Relaxed structures from a DFT study of these cases:
- octylphosphonic acid adsorbed on amorphous Si3N4 with 4.3 NH2 and 4.3 NH per nm²
- the reaction OctPO3H2 → C8H18O3P* + H* (by O-H scission, opening one of the surface's Si-N bonds; OctPO3H2 = octylphosphonic acid) on amorphous Si3N4 with 4.3 NH2 and 4.3 NH per nm²
- the reaction NH2* + OctPO3H2 → C8H18O3P* + NH3 (OctPO3H2 = octylphosphonic acid) on amorphous Si3N4 with 4.3 NH2 and 4.3 NH per nm²

They can include metastable forms and reference structures, such as a clean host or a free molecule. Learned potentials proposed many of the starting structures, and made any amorphous part.

A slab (C8H75N92O3PSi62), relaxed in r2SCAN+rVV10 with the first 78 atoms held:
241
Lattice="14.8504 0 0 -0.2059 15.6823 0 0 0 32.5" pbc="T T F"
H 13.02 4.703 6
H 5.492 12.544 6
H 11.577 2.737 6.169
H 2.224 5.796 6.18
H 4.048 10.578 6.169
H 9.546 13.637 6.18
H 4.895 0.087 6.398
H 6.408 2.757 6.418
H 12.217 7.928 6.398
H 13.73 10.598 6.418
H 0.223 4.558 6.589
H 7.545 12.399 6.589
H 4.157 3.87 6.727
H 11.479 11.711 6.727
H 0.017 7.137 6.786
H 7.34 14.978 6.786
Si 12.192 3.86 6.898
Si 4.664 11.701 6.898
H 9.923 7.277 7.009
H 2.395 15.118 7.009
H 13.265 0.943 7.178
H 5.736 8.784 7.178
N 12.342 7.451 7.282
N 4.814 15.292 7.282
H 1.965 1.413 7.474
N 8.97 2.868 7.483
N 0.587 4.529 7.536
Si 2.178 5.07 7.478
H 9.287 9.254 7.474
N 1.441 10.709 7.483
N 7.909 12.37 7.536
Si 9.501 12.911 7.478
N 3.631 4.099 7.553
H 8.647 6.42 7.608
H 5.314 6.986 7.606
N 10.953 11.94 7.553
H 1.118 14.262 7.608
H 12.636 14.827 7.606
Si 7.124 2.7 7.714
N 10.98 4.927 7.706
Si 14.446 10.541 7.714
N 3.452 12.768 7.706
N 5.484 6.014 7.828
N 12.807 13.855 7.828
Si 10.975 6.671 7.867
Si 13.918 7.426 7.882
Si 3.447 14.512 7.867
Si 6.389 15.267 7.882
N 8.33 5.551 8.019
N 0.802 13.392 8.019
N 13.073 3.293 8.276
N 5.545 11.134 8.276
N 2.119 1.667 8.433
Si 9.514 4.366 8.401
N 9.441 9.508 8.433
Si 1.986 12.207 8.401
N 6.909 1.189 8.522
Si 13.011 1.568 8.501
N 14.232 9.03 8.522
Si 5.483 9.41 8.501
Si 4.238 5.205 8.708
Si 11.56 13.046 8.708
Si 14.318 4.451 8.774
Si 6.811 5.541 8.783
N 2.79 6.118 8.84
Si 6.79 12.292 8.774
Si 14.133 13.382 8.783
N 10.112 13.959 8.84
Si 9.845 1.893 8.914
N 6.641 3.792 8.904
Si 2.317 9.734 8.914
N 13.964 11.633 8.904
N 11.346 1.037 8.985
N 3.818 8.878 8.985
N 14.023 6.166 9.137
N 6.495 14.007 9.137
N 10.729 7.092 9.543
N 3.201 14.934 9.543
Si 3.137 1.026 9.629
N 14.386 1.164 9.56
Si 0.96 2.19 9.617
Si 10.463 8.865 9.63
N 6.859 9.012 9.56
Si 8.281 10.035 9.609
N 9.861 3.392 9.79
Si 2.903 7.546 9.838
N 2.339 11.232 9.786
Si 10.223 15.387 9.833
N 9.026 0.709 9.89
N 1.501 8.545 9.88
N 4.622 1.683 10.003
Si 5.543 3.096 10.043
N 0.447 3.788 9.997
N 11.938 9.532 10.01
Si 12.873 10.937 10.042
N 7.772 11.637 9.995
Si 7.38 1.089 10.217
Si 14.71 8.929 10.217
N 4.682 4.538 10.345
N 6.431 6.388 10.319
N 11.997 12.372 10.343
N 13.733 14.223 10.319
N 2.145 1.86 10.809
Si 13.804 6.342 10.822
N 9.454 9.699 10.809
Si 6.251 14.187 10.814
Si 14.51 0.025 10.898
Si 6.989 7.878 10.898
N 6.796 2.49 11.095
Si 11.032 6.264 11.105
N 14.118 10.323 11.087
Si 3.475 14.092 11.104
N 13.687 7.95 11.245
N 6.353 0.114 11.257
N 12.512 5.324 11.271
N 4.97 13.163 11.261
Si 10.184 3.422 11.453
Si 5.724 5.374 11.513
N 3.521 7.369 11.459
Si 2.643 11.243 11.452
Si 13.042 13.201 11.52
N 10.828 15.211 11.456
Si 4.914 1.005 11.619
Si 0.705 4.337 11.621
N 0.397 5.972 11.592
N 8.43 7.326 11.63
Si 12.277 8.868 11.624
Si 8.021 12.186 11.614
N 7.704 13.826 11.596
N 0.891 15.136 11.621
N 11.706 2.663 11.842
N 9.955 5.103 11.762
N 4.18 10.505 11.845
N 2.414 12.923 11.772
N 11.091 7.681 12.144
N 3.538 15.503 12.146
N 2.309 4.323 12.242
Si 10.036 10.521 12.219
N 9.628 12.18 12.214
N 13.684 0.744 12.263
Si 11.936 0.946 12.276
Si 2.686 2.655 12.266
N 6.165 8.593 12.266
Si 4.406 8.788 12.283
Si 12.74 3.983 12.403
N 7.17 4.763 12.382
Si 8.524 5.795 12.433
Si 5.204 11.828 12.396
N 14.471 12.57 12.376
Si 0.97 13.606 12.438
N 9.083 2.655 12.518
Si 7.447 3.078 12.543
Si 3.103 5.92 12.543
H 0.532 6.463 12.469
N 1.549 10.431 12.478
Si 10.442 13.755 12.521
H 7.748 14.338 12.463
N 4.336 2.328 12.588
N 14.401 3.46 12.581
N 11.681 10.204 12.564
Si -0.086 10.881 12.569
N 6.876 11.31 12.576
Si 2.131 0.103 12.849
Si 9.488 7.966 12.84
N 4.755 5.66 12.899
N 12.076 13.514 12.909
Si 14.69 1.877 13.226
H 9.5 2.089 13.248
Si 7.158 9.729 13.222
N 1.614 1.693 13.317
N 8.976 9.57 13.338
H 1.984 9.983 13.277
H 4.797 2.599 13.45
H 11.906 10.377 13.539
H 5.087 5.18 13.723
H 12.332 12.932 13.702
N 2.143 6.475 13.841
N 11.321 0.895 13.907
N 9.011 6.657 13.885
N 3.822 8.753 13.921
N 9.533 14.242 13.945
N 1.449 14.472 13.885
N 6.742 2.522 14.034
N 12.318 4.579 13.96
N 4.814 12.446 13.951
H 11.413 5.011 14.073
N 14.243 10.293 14.078
H 3.905 12.865 14.082
H 8.634 13.79 14.057
H 9.466 15.243 14.108
H 6.818 1.535 14.247
H 2.178 7.422 14.182
H 11.615 0.066 14.416
H 11.697 1.684 14.425
H 1.606 5.832 14.399
H 4.075 7.91 14.424
H 14.503 9.371 14.39
H 4.229 9.53 14.435
H 9.575 6.278 14.632
H 13.491 10.688 14.625
H 1.984 14.089 14.65
N 14.037 1.808 14.829
H 7.037 3.048 14.847
H 12.559 4.003 14.755
N 6.537 9.675 14.831
H 5.075 11.886 14.751
H 9.307 10.242 14.921
O 11.684 11.385 15.095
H 13.903 0.861 15.163
H 6.4 8.737 15.188
H 10.036 13.546 15.405
H 14.623 2.287 15.502
H 7.1 10.188 15.501
O 9.33 10.72 15.814
P 10.624 11.575 16.122
O 10.183 13.072 16.292
H 3.431 13.603 16.305
H 0.945 13.042 16.491
H 13.416 12.327 16.598
H 3.733 11.923 16.702
H 1.315 11.409 16.996
C 3.622 12.922 17.142
H 5.757 13.331 17.134
H 13.767 10.778 17.317
C 1.147 12.425 17.375
C 13.554 11.826 17.56
H 11.36 10.037 17.727
C 11.103 11.1 17.782
C 4.916 13.328 17.831
C 2.412 12.916 18.067
C -0.09 12.428 18.266
H 4.834 14.33 18.258
H 10.212 11.179 18.412
C 12.265 11.907 18.372
H 11.961 12.953 18.477
H 2.25 13.927 18.462
H 5.158 12.642 18.645
H 14.535 13.456 18.574
H 2.623 12.28 18.935
H 0.118 11.87 19.188
H 12.453 11.536 19.385

A slab (C8H75N92O3PSi62), relaxed in r2SCAN+rVV10 with the first 78 atoms held:
241
Lattice="14.8504 0 0 -0.2059 15.6823 0 0 0 32.5" pbc="T T F"
H 13.02 4.703 6
H 5.492 12.544 6
H 11.577 2.737 6.169
H 2.224 5.796 6.18
H 4.048 10.578 6.169
H 9.546 13.637 6.18
H 4.895 0.087 6.398
H 6.408 2.757 6.418
H 12.217 7.928 6.398
H 13.73 10.598 6.418
H 0.223 4.558 6.589
H 7.545 12.399 6.589
H 4.157 3.87 6.727
H 11.479 11.711 6.727
H 0.017 7.137 6.786
H 7.34 14.978 6.786
Si 12.192 3.86 6.898
Si 4.664 11.701 6.898
H 9.923 7.277 7.009
H 2.395 15.118 7.009
H 13.265 0.943 7.178
H 5.736 8.784 7.178
N 12.342 7.451 7.282
N 4.814 15.292 7.282
H 1.965 1.413 7.474
N 8.97 2.868 7.483
N 0.587 4.529 7.536
Si 2.178 5.07 7.478
H 9.287 9.254 7.474
N 1.441 10.709 7.483
N 7.909 12.37 7.536
Si 9.501 12.911 7.478
N 3.631 4.099 7.553
H 8.647 6.42 7.608
H 5.314 6.986 7.606
N 10.953 11.94 7.553
H 1.118 14.262 7.608
H 12.636 14.827 7.606
Si 7.124 2.7 7.714
N 10.98 4.927 7.706
Si 14.446 10.541 7.714
N 3.452 12.768 7.706
N 5.484 6.014 7.828
N 12.807 13.855 7.828
Si 10.975 6.671 7.867
Si 13.918 7.426 7.882
Si 3.447 14.512 7.867
Si 6.389 15.267 7.882
N 8.33 5.551 8.019
N 0.802 13.392 8.019
N 13.073 3.293 8.276
N 5.545 11.134 8.276
N 2.119 1.667 8.433
Si 9.514 4.366 8.401
N 9.441 9.508 8.433
Si 1.986 12.207 8.401
N 6.909 1.189 8.522
Si 13.011 1.568 8.501
N 14.232 9.03 8.522
Si 5.483 9.41 8.501
Si 4.238 5.205 8.708
Si 11.56 13.046 8.708
Si 14.318 4.451 8.774
Si 6.811 5.541 8.783
N 2.79 6.118 8.84
Si 6.79 12.292 8.774
Si 14.133 13.382 8.783
N 10.112 13.959 8.84
Si 9.845 1.893 8.914
N 6.641 3.792 8.904
Si 2.317 9.734 8.914
N 13.964 11.633 8.904
N 11.346 1.037 8.985
N 3.818 8.878 8.985
N 14.023 6.166 9.137
N 6.495 14.007 9.137
N 10.729 7.092 9.543
N 3.201 14.934 9.543
Si 3.138 1.029 9.629
N 14.386 1.159 9.56
Si 0.959 2.188 9.616
Si 10.447 8.855 9.637
N 6.864 9.005 9.574
Si 8.273 10.036 9.604
N 9.861 3.388 9.785
Si 2.901 7.544 9.83
N 2.33 11.233 9.786
Si 10.222 15.389 9.836
N 9.025 0.707 9.887
N 1.501 8.55 9.889
N 4.617 1.696 10
Si 5.544 3.104 10.043
N 0.444 3.785 9.996
N 11.932 9.516 10.015
Si 12.862 10.927 10.034
N 7.77 11.635 9.993
Si 7.38 1.086 10.217
Si 14.708 8.921 10.21
N 4.692 4.556 10.341
N 6.495 6.385 10.332
N 11.998 12.366 10.344
N 13.745 14.214 10.324
N 2.143 1.86 10.81
Si 13.79 6.339 10.823
N 9.442 9.699 10.81
Si 6.261 14.186 10.822
Si 14.507 0.027 10.902
Si 7.065 7.867 10.939
N 6.781 2.479 11.1
Si 10.996 6.26 11.098
N 14.125 10.327 11.077
Si 3.483 14.108 11.101
N 6.348 0.112 11.247
N 12.495 5.325 11.263
N 13.692 7.954 11.253
N 4.965 13.169 11.259
N 3.51 7.369 11.449
Si 2.653 11.266 11.446
Si 10.172 3.427 11.451
Si 5.742 5.379 11.512
Si 13.039 13.199 11.516
N 10.836 15.213 11.456
Si 4.927 1.022 11.616
Si 0.696 4.333 11.621
N 0.381 5.966 11.594
Si 12.245 8.82 11.622
Si 8.017 12.186 11.614
N 7.697 13.814 11.604
N 0.889 15.145 11.629
N 9.918 5.105 11.729
N 11.704 2.669 11.826
N 8.468 7.389 11.789
N 4.174 10.506 11.822
N 2.414 12.939 11.759
N 3.542 15.518 12.142
N 2.305 4.328 12.235
N 11.101 7.64 12.153
Si 10.04 10.525 12.181
N 9.628 12.174 12.219
N 13.681 0.745 12.265
Si 11.932 0.959 12.272
Si 2.687 2.661 12.263
N 6.135 8.583 12.252
Si 4.391 8.787 12.252
Si 12.724 3.985 12.394
N 7.154 4.749 12.375
Si 8.503 5.804 12.443
Si 5.191 11.834 12.387
N 14.476 12.579 12.405
Si 0.982 13.621 12.442
N 9.077 2.645 12.506
Si 7.443 3.072 12.546
Si 3.105 5.92 12.532
H 0.538 6.455 12.47
N 1.563 10.503 12.523
Si -0.078 10.897 12.521
Si 10.42 13.776 12.536
H 7.841 14.287 12.492
N 4.336 2.34 12.588
N 14.391 3.46 12.582
N 11.67 10.185 12.558
N 6.852 11.303 12.563
Si 2.139 0.118 12.847
N 4.756 5.677 12.893
N 12.067 13.492 12.897
Si 14.688 1.878 13.229
H 9.496 2.087 13.242
Si 9.66 7.88 13.204
Si 7.087 9.717 13.184
H 1.972 9.872 13.202
N 1.616 1.704 13.319
N 8.925 9.588 13.325
H 12.067 10.492 13.432
H 4.796 2.595 13.456
H 5.09 5.187 13.711
H 12.4 13.056 13.744
N 2.119 6.485 13.816
N 9.431 14.328 13.816
N 11.33 0.95 13.903
N 12.2 4.526 13.945
N 3.802 8.77 13.895
N 4.776 12.419 13.947
N 1.467 14.481 13.888
N 6.752 2.496 14.037
H 11.808 5.454 14.019
N 8.947 6.486 13.964
H 14.335 9.193 14.023
N 14.143 10.195 14.024
H 3.879 12.862 14.079
H 6.875 1.509 14.237
H 2.229 7.411 14.2
H 9.554 15.258 14.188
H 9.137 9.954 14.286
H 11.653 1.781 14.392
H 1.68 5.82 14.432
H 4.098 7.949 14.413
H 4.171 9.574 14.392
H 11.617 0.149 14.454
H 9.105 13.655 14.494
H 2.017 14.111 14.649
H 12.766 4.292 14.746
H 9.418 6.012 14.719
O 10.685 8.215 14.672
N 14.057 1.802 14.839
H 7.064 3.019 14.846
N 6.561 9.651 14.824
H 14.686 10.573 14.798
H 5.062 11.886 14.755
H 13.851 0.86 15.149
H 6.428 8.715 15.185
H 12.815 9.833 15.23
H 14.684 2.215 15.518
H 7.141 10.167 15.477
O 9.952 10.418 15.69
H 9.407 1.021 15.822
H 10.213 3.485 15.78
H 10.82 5.995 15.942
P 10.803 9.199 15.857
O 12.346 9.516 16.041
H 10.8 14.951 16.655
H 11.608 1.774 16.824
C 9.623 0.929 16.893
C 10.198 3.4 16.874
C 10.579 5.888 17.001
H 9.139 14.449 16.961
H 9.484 5.928 17.078
H 9.156 3.553 17.184
H 12.1 4.366 17.22
C 9.891 15.2 17.211
C 10.636 2 17.281
H 8.68 1.127 17.414
C 10.442 8.392 17.423
C 11.044 4.518 17.477
H 9.356 8.253 17.453
H 12.228 7.174 17.563
C 11.155 7.078 17.758
H 10.673 9.159 18.169
H 10.121 15.096 18.274
H 10.795 1.964 18.367
H 10.984 4.465 18.571
H 11.051 6.898 18.833

A slab (H56N92Si62), relaxed in r2SCAN+rVV10 with the first 78 atoms held:
210
Lattice="14.8504 0 0 -0.2059 15.6823 0 0 0 32.5" pbc="T T F"
H 13.02 4.703 6
H 5.492 12.544 6
H 11.577 2.737 6.169
H 2.224 5.796 6.18
H 4.048 10.578 6.169
H 9.546 13.637 6.18
H 4.895 0.087 6.398
H 6.408 2.757 6.418
H 12.217 7.928 6.398
H 13.73 10.598 6.418
H 0.223 4.558 6.589
H 7.545 12.399 6.589
H 4.157 3.87 6.727
H 11.479 11.711 6.727
H 0.017 7.137 6.786
H 7.34 14.978 6.786
Si 12.192 3.86 6.898
Si 4.664 11.701 6.898
H 9.923 7.277 7.009
H 2.395 15.118 7.009
H 13.265 0.943 7.178
H 5.736 8.784 7.178
N 12.342 7.451 7.282
N 4.814 15.292 7.282
H 1.965 1.413 7.474
N 8.97 2.868 7.483
N 0.587 4.529 7.536
Si 2.178 5.07 7.478
H 9.287 9.254 7.474
N 1.441 10.709 7.483
N 7.909 12.37 7.536
Si 9.501 12.911 7.478
N 3.631 4.099 7.553
H 8.647 6.42 7.608
H 5.314 6.986 7.606
N 10.953 11.94 7.553
H 1.118 14.262 7.608
H 12.636 14.827 7.606
Si 7.124 2.7 7.714
N 10.98 4.927 7.706
Si 14.446 10.541 7.714
N 3.452 12.768 7.706
N 5.484 6.014 7.828
N 12.807 13.855 7.828
Si 10.975 6.671 7.867
Si 13.918 7.426 7.882
Si 3.447 14.512 7.867
Si 6.389 15.267 7.882
N 8.33 5.551 8.019
N 0.802 13.392 8.019
N 13.073 3.293 8.276
N 5.545 11.134 8.276
N 2.119 1.667 8.433
Si 9.514 4.366 8.401
N 9.441 9.508 8.433
Si 1.986 12.207 8.401
N 6.909 1.189 8.522
Si 13.011 1.568 8.501
N 14.232 9.03 8.522
Si 5.483 9.41 8.501
Si 4.238 5.205 8.708
Si 11.56 13.046 8.708
Si 14.318 4.451 8.774
Si 6.811 5.541 8.783
N 2.79 6.118 8.84
Si 6.79 12.292 8.774
Si 14.133 13.382 8.783
N 10.112 13.959 8.84
Si 9.845 1.893 8.914
N 6.641 3.792 8.904
Si 2.317 9.734 8.914
N 13.964 11.633 8.904
N 11.346 1.037 8.985
N 3.818 8.878 8.985
N 14.023 6.166 9.137
N 6.495 14.007 9.137
N 10.729 7.092 9.543
N 3.201 14.934 9.543
Si 3.139 1.027 9.628
N 14.388 1.167 9.56
Si 0.962 2.193 9.615
Si 10.461 8.868 9.628
N 6.86 9.009 9.56
Si 8.285 10.035 9.616
N 9.861 3.391 9.788
Si 2.902 7.545 9.838
N 2.335 11.232 9.788
Si 10.224 15.386 9.838
N 9.027 0.709 9.891
N 1.5 8.549 9.89
N 4.623 1.684 9.999
Si 5.543 3.096 10.039
N 0.448 3.79 9.996
N 11.946 9.525 10
Si 12.866 10.936 10.04
N 7.771 11.632 9.996
Si 7.382 1.084 10.216
Si 14.705 8.926 10.216
N 4.678 4.534 10.344
N 6.42 6.386 10.316
N 12 12.375 10.344
N 13.742 14.226 10.317
N 2.148 1.866 10.808
Si 13.798 6.344 10.823
N 9.471 9.708 10.807
Si 6.269 14.185 10.822
Si 14.513 0.032 10.897
Si 6.985 7.873 10.897
N 6.79 2.483 11.094
Si 11.022 6.259 11.101
N 14.116 10.326 11.093
Si 3.492 14.1 11.101
N 6.357 0.112 11.254
N 12.508 5.325 11.269
N 13.68 7.954 11.254
N 4.979 13.166 11.269
Si 10.184 3.417 11.45
Si 5.721 5.369 11.511
N 3.517 7.37 11.458
Si 2.657 11.257 11.45
Si 13.043 13.209 11.511
N 10.839 15.211 11.458
Si 4.926 1.013 11.615
Si 0.705 4.341 11.618
N 0.393 5.976 11.59
N 8.426 7.31 11.617
Si 12.249 8.853 11.616
Si 8.027 12.182 11.619
N 7.715 13.817 11.591
N 0.897 15.15 11.618
N 11.711 2.663 11.833
N 9.953 5.095 11.76
N 4.183 10.505 11.835
N 2.424 12.935 11.76
N 11.075 7.671 12.142
N 3.546 15.513 12.142
N 2.308 4.33 12.238
N 9.631 12.172 12.238
N 13.689 0.747 12.264
Si 11.938 0.948 12.274
Si 2.691 2.664 12.261
N 6.161 8.588 12.265
Si 4.41 8.789 12.275
Si 10.014 10.505 12.261
Si 12.738 3.984 12.398
N 7.164 4.753 12.377
Si 8.518 5.784 12.426
Si 5.211 11.826 12.398
N 14.484 12.594 12.38
Si 0.989 13.624 12.427
N 9.085 2.653 12.517
Si 7.447 3.068 12.541
Si 3.103 5.923 12.54
H 0.53 6.462 12.47
N 1.557 10.487 12.512
Si -0.079 10.909 12.541
Si 10.425 13.765 12.541
H 7.849 14.304 12.47
N 4.34 2.336 12.583
N 14.401 3.465 12.58
N 11.664 10.179 12.583
N 6.873 11.306 12.579
Si 2.143 0.118 12.841
Si 9.465 7.959 12.84
N 4.754 5.662 12.899
N 12.076 13.505 12.899
Si 14.695 1.882 13.223
H 9.497 2.061 13.229
Si 7.167 9.724 13.223
H 1.974 9.911 13.234
N 1.62 1.703 13.316
N 8.943 9.545 13.316
H 4.799 2.598 13.449
H 12.116 10.423 13.458
H 5.083 5.174 13.719
H 12.404 13.018 13.72
N 2.138 6.473 13.84
N 9.462 14.313 13.843
N 11.332 0.922 13.906
N 8.996 6.642 13.88
N 3.803 8.763 13.908
N 1.468 14.482 13.88
N 6.746 2.499 14.029
N 12.315 4.575 13.958
N 14.078 10.342 14.033
N 4.79 12.423 13.957
H 11.397 4.979 14.073
H 3.877 12.84 14.068
H 6.832 1.508 14.222
H 2.172 7.417 14.189
H 9.488 15.258 14.19
H 14.224 9.366 14.26
H 11.581 0.079 14.414
H 11.74 1.697 14.421
H 1.608 5.824 14.396
H 4.053 7.92 14.414
H 4.213 9.537 14.422
H 8.922 13.665 14.39
H 9.561 6.265 14.626
H 2.032 14.106 14.628
H 12.568 3.998 14.749
H 5.032 11.843 14.749
N 14.05 1.813 14.831
H 7.056 3.01 14.845
N 6.521 9.658 14.83
H 14.341 10.898 14.837
H 13.913 0.865 15.16
H 6.388 8.71 15.164
H 14.649 2.283 15.5
H 7.117 10.134 15.498

A slab (H56N92Si62), relaxed in r2SCAN+rVV10 with the first 78 atoms held:
210
Lattice="14.8504 0 0 -0.2059 15.6823 0 0 0 32.5" pbc="T T F"
H 13.02 4.703 6
H 5.492 12.544 6
H 11.577 2.737 6.169
H 2.224 5.796 6.18
H 4.048 10.578 6.169
H 9.546 13.637 6.18
H 4.895 0.087 6.398
H 6.408 2.757 6.418
H 12.217 7.928 6.398
H 13.73 10.598 6.418
H 0.223 4.558 6.589
H 7.545 12.399 6.589
H 4.157 3.87 6.727
H 11.479 11.711 6.727
H 0.017 7.137 6.786
H 7.34 14.978 6.786
Si 12.192 3.86 6.898
Si 4.664 11.701 6.898
H 9.923 7.277 7.009
H 2.395 15.118 7.009
H 13.265 0.943 7.179
H 5.736 8.784 7.179
N 12.342 7.451 7.282
N 4.814 15.292 7.282
H 1.965 1.413 7.474
N 8.97 2.868 7.483
N 0.587 4.529 7.536
Si 2.178 5.07 7.478
H 9.287 9.254 7.474
N 1.441 10.709 7.483
N 7.909 12.37 7.536
Si 9.501 12.911 7.478
N 3.631 4.099 7.553
H 8.647 6.42 7.608
H 5.314 6.986 7.606
N 10.953 11.94 7.553
H 1.118 14.262 7.608
H 12.636 14.827 7.606
Si 7.124 2.7 7.714
N 10.98 4.927 7.706
Si 14.446 10.541 7.714
N 3.452 12.768 7.706
N 5.484 6.014 7.828
N 12.807 13.855 7.828
Si 10.975 6.671 7.867
Si 13.918 7.426 7.882
Si 3.447 14.512 7.867
Si 6.389 15.267 7.882
N 8.33 5.551 8.019
N 0.802 13.392 8.019
N 13.073 3.293 8.275
N 5.545 11.134 8.275
N 2.119 1.667 8.433
Si 9.514 4.366 8.401
N 9.441 9.508 8.433
Si 1.986 12.207 8.401
N 6.909 1.189 8.522
Si 13.011 1.568 8.501
N 14.232 9.03 8.522
Si 5.483 9.409 8.501
Si 4.238 5.205 8.707
Si 11.56 13.046 8.707
Si 14.318 4.451 8.774
Si 6.811 5.541 8.783
N 2.79 6.118 8.839
Si 6.79 12.292 8.774
Si 14.133 13.382 8.783
N 10.112 13.959 8.839
Si 9.845 1.893 8.914
N 6.641 3.792 8.904
Si 2.317 9.735 8.914
N 13.963 11.633 8.904
N 11.346 1.037 8.985
N 3.818 8.878 8.985
N 14.023 6.166 9.137
N 6.495 14.007 9.137
N 10.729 7.092 9.543
N 3.201 14.934 9.543
Si 3.139 1.026 9.629
N 14.387 1.168 9.561
Si 0.962 2.192 9.616
Si 10.461 8.868 9.628
N 6.859 9.011 9.56
Si 8.285 10.035 9.617
N 9.866 3.388 9.785
Si 2.902 7.545 9.837
N 2.334 11.232 9.788
Si 10.224 15.387 9.838
N 9.027 0.708 9.889
N 1.499 8.55 9.89
N 4.622 1.684 9.999
Si 5.542 3.096 10.039
N 0.449 3.79 9.995
N 11.946 9.524 10.001
Si 12.865 10.937 10.04
N 7.771 11.632 9.996
Si 7.382 1.085 10.217
Si 14.705 8.927 10.217
N 4.677 4.535 10.343
N 6.418 6.388 10.316
N 12 12.375 10.344
N 13.742 14.227 10.316
N 2.148 1.866 10.808
Si 13.8 6.345 10.823
N 9.472 9.708 10.808
Si 6.27 14.184 10.823
Si 14.511 0.032 10.898
Si 6.983 7.875 10.897
N 6.786 2.483 11.095
Si 11.016 6.259 11.097
N 14.112 10.325 11.095
Si 3.494 14.101 11.101
N 6.357 0.111 11.253
N 12.508 5.333 11.282
N 13.682 7.954 11.256
N 4.979 13.166 11.27
Si 2.657 11.259 11.45
Si 10.183 3.418 11.451
Si 5.72 5.37 11.511
N 3.516 7.37 11.458
Si 13.042 13.21 11.511
N 10.84 15.211 11.459
Si 4.928 1.015 11.615
Si 0.702 4.339 11.618
N 0.393 5.974 11.591
N 8.421 7.315 11.622
Si 12.249 8.854 11.616
Si 8.028 12.182 11.62
N 7.716 13.816 11.592
N 0.897 15.152 11.618
N 9.939 5.097 11.729
N 11.711 2.663 11.835
N 4.182 10.505 11.835
N 2.424 12.937 11.759
N 11.079 7.666 12.149
N 3.547 15.514 12.142
N 2.307 4.33 12.24
N 9.631 12.169 12.241
N 13.687 0.744 12.268
Si 11.936 0.948 12.278
Si 2.691 2.664 12.262
N 6.159 8.588 12.266
Si 4.409 8.79 12.274
Si 10.013 10.502 12.265
Si 12.729 3.982 12.399
N 7.16 4.755 12.375
Si 8.519 5.782 12.419
Si 5.211 11.826 12.399
N 14.485 12.595 12.378
Si 0.99 13.626 12.426
N 9.081 2.644 12.504
Si 7.447 3.071 12.539
Si 3.102 5.924 12.537
H 0.547 6.461 12.468
N 1.557 10.491 12.513
Si -0.08 10.912 12.54
Si 10.425 13.764 12.542
H 7.851 14.303 12.471
N 4.34 2.338 12.585
N 14.397 3.463 12.576
N 11.663 10.176 12.586
N 6.873 11.304 12.579
Si 2.143 0.119 12.841
Si 9.464 7.951 12.847
N 4.752 5.664 12.9
N 12.077 13.503 12.898
Si 14.693 1.881 13.223
H 9.502 2.1 13.249
Si 7.167 9.722 13.224
H 1.969 9.907 13.231
N 1.619 1.704 13.317
N 8.943 9.539 13.319
H 4.799 2.592 13.453
H 12.122 10.43 13.454
H 5.08 5.167 13.715
H 12.407 13.02 13.721
N 2.119 6.487 13.822
N 9.464 14.316 13.842
N 11.323 0.933 13.908
N 12.181 4.53 13.943
N 9.014 6.622 13.878
N 3.807 8.762 13.911
N 1.469 14.482 13.88
N 6.753 2.507 14.033
H 11.976 5.515 14.029
N 14.079 10.345 14.034
N 4.789 12.421 13.958
H 3.878 12.841 14.07
H 6.882 1.524 14.243
H 2.213 7.419 14.196
H 9.496 15.263 14.184
H 14.234 9.368 14.253
H 11.586 0.11 14.438
H 11.681 1.738 14.412
H 1.676 5.823 14.436
H 4.089 7.928 14.417
H 4.209 9.547 14.417
H 8.929 13.67 14.398
H 9.63 6.195 14.555
H 2.031 14.106 14.628
N 14.046 1.827 14.829
H 7.047 3.044 14.839
H 12.663 4.179 14.759
N 6.521 9.659 14.832
H 14.354 10.896 14.837
H 5.034 11.845 14.751
H 13.874 0.886 15.161
H 6.398 8.713 15.172
H 14.66 2.276 15.499
H 7.119 10.141 15.494
